Relaxed structures: Fm-3m Au(111) on P63/mmc Sr(0001)

9 cells of Au(111) on 4 of Sr(0001), with [01-1] along [11-20]; the film is strained by −2.0% and −2.0% in the plane and +2.7% along its normal. The learned potential PET-MAD placed the film on the substrate, for up to three pairs of terminations. DFT then relaxed up to 6 Å on each side of the interface, with the rest of the substrate held and the rest of the film rigid, and the same atoms of each slab alone.

The interface (Au45Sr16), relaxed in r2SCAN+rVV10:
61
Lattice="8.5509 0 0 -4.2755 7.4053 0 0 0 38.4" pbc="T T F"
Sr 0.009 2.471 7.641
Sr 4.285 2.471 7.641
Sr -2.129 6.174 7.641
Sr 2.147 6.174 7.641
Sr 2.146 1.243 11.09
Sr 6.421 1.243 11.09
Sr 0.008 4.946 11.09
Sr 4.284 4.946 11.09
Sr 0.009 2.453 14.584
Sr 4.293 2.461 14.596
Sr -2.119 6.158 14.574
Sr 2.168 6.181 14.605
Sr 0 4.944 18.146
Sr 2.112 1.226 18.198
Sr 6.334 1.319 18.329
Sr 4.271 4.92 18.252
Au 2.448 3.357 20.543
Au -1.822 5.805 20.61
Au 3.922 0.859 20.723
Au -0.397 3.272 20.679
Au 5.319 3.304 20.755
Au 1.075 5.822 20.82
Au 1.032 0.846 20.962
Au 3.899 5.801 21.053
Au 6.773 0.829 21.165
Au -1.698 4.099 23.239
Au 1.139 4.086 23.244
Au 2.582 1.632 23.28
Au 3.996 4.069 23.321
Au -0.29 6.552 23.278
Au 5.393 1.639 23.398
Au -0.257 1.651 23.406
Au -3.093 6.545 23.353
Au 2.555 6.53 23.435
Au 1.231 2.395 25.736
Au 4.081 2.395 25.736
Au 6.932 2.395 25.736
Au -0.194 4.864 25.736
Au 2.656 4.864 25.736
Au 5.506 4.864 25.736
Au -1.619 7.332 25.736
Au 1.231 7.332 25.736
Au 4.081 7.332 25.736
Au 1.236 0.747 28.179
Au 4.086 0.747 28.179
Au 6.936 0.747 28.179
Au -0.19 3.216 28.179
Au 2.661 3.216 28.179
Au 5.511 3.216 28.179
Au -1.615 5.684 28.179
Au 1.236 5.684 28.179
Au 4.086 5.684 28.179
Au -0.19 1.572 30.683
Au 2.66 1.572 30.683
Au 5.511 1.572 30.683
Au -1.615 4.04 30.683
Au 1.235 4.04 30.683
Au 4.086 4.04 30.683
Au -3.04 6.508 30.683
Au -0.19 6.508 30.683
Au 2.66 6.508 30.683

The strained slab of Fm-3m Au(111) alone (Au45), relaxed in r2SCAN+rVV10:
45
Lattice="8.5509 0 0 -4.2755 7.4053 0 0 0 23.04" pbc="T T F"
Au 1.031 0.865 6.639
Au 3.881 0.865 6.64
Au 6.731 0.865 6.639
Au -0.394 3.334 6.639
Au 2.456 3.334 6.639
Au 5.306 3.334 6.64
Au -1.819 5.802 6.639
Au 1.031 5.802 6.64
Au 3.881 5.802 6.639
Au -0.375 1.681 9.096
Au 2.475 1.681 9.097
Au 5.325 1.681 9.096
Au -1.801 4.149 9.096
Au 1.05 4.149 9.096
Au 3.9 4.15 9.096
Au -3.226 6.618 9.096
Au -0.376 6.618 9.096
Au 2.475 6.618 9.097
Au 2.519 0.015 11.525
Au 5.369 0.015 11.525
Au 8.219 0.015 11.525
Au 1.094 2.483 11.525
Au 3.944 2.483 11.525
Au 6.794 2.483 11.525
Au -0.332 4.952 11.525
Au 2.519 4.952 11.525
Au 5.369 4.952 11.525
Au 1.098 0.835 13.967
Au 3.948 0.835 13.967
Au 6.799 0.835 13.967
Au -0.327 3.304 13.967
Au 2.523 3.304 13.967
Au 5.374 3.304 13.967
Au -1.752 5.772 13.967
Au 1.098 5.772 13.967
Au 3.948 5.772 13.967
Au -0.327 1.66 16.472
Au 2.523 1.66 16.472
Au 5.373 1.66 16.472
Au -1.752 4.128 16.472
Au 1.098 4.128 16.472
Au 3.948 4.128 16.472
Au -3.178 6.597 16.472
Au -0.327 6.597 16.472
Au 2.523 6.597 16.472
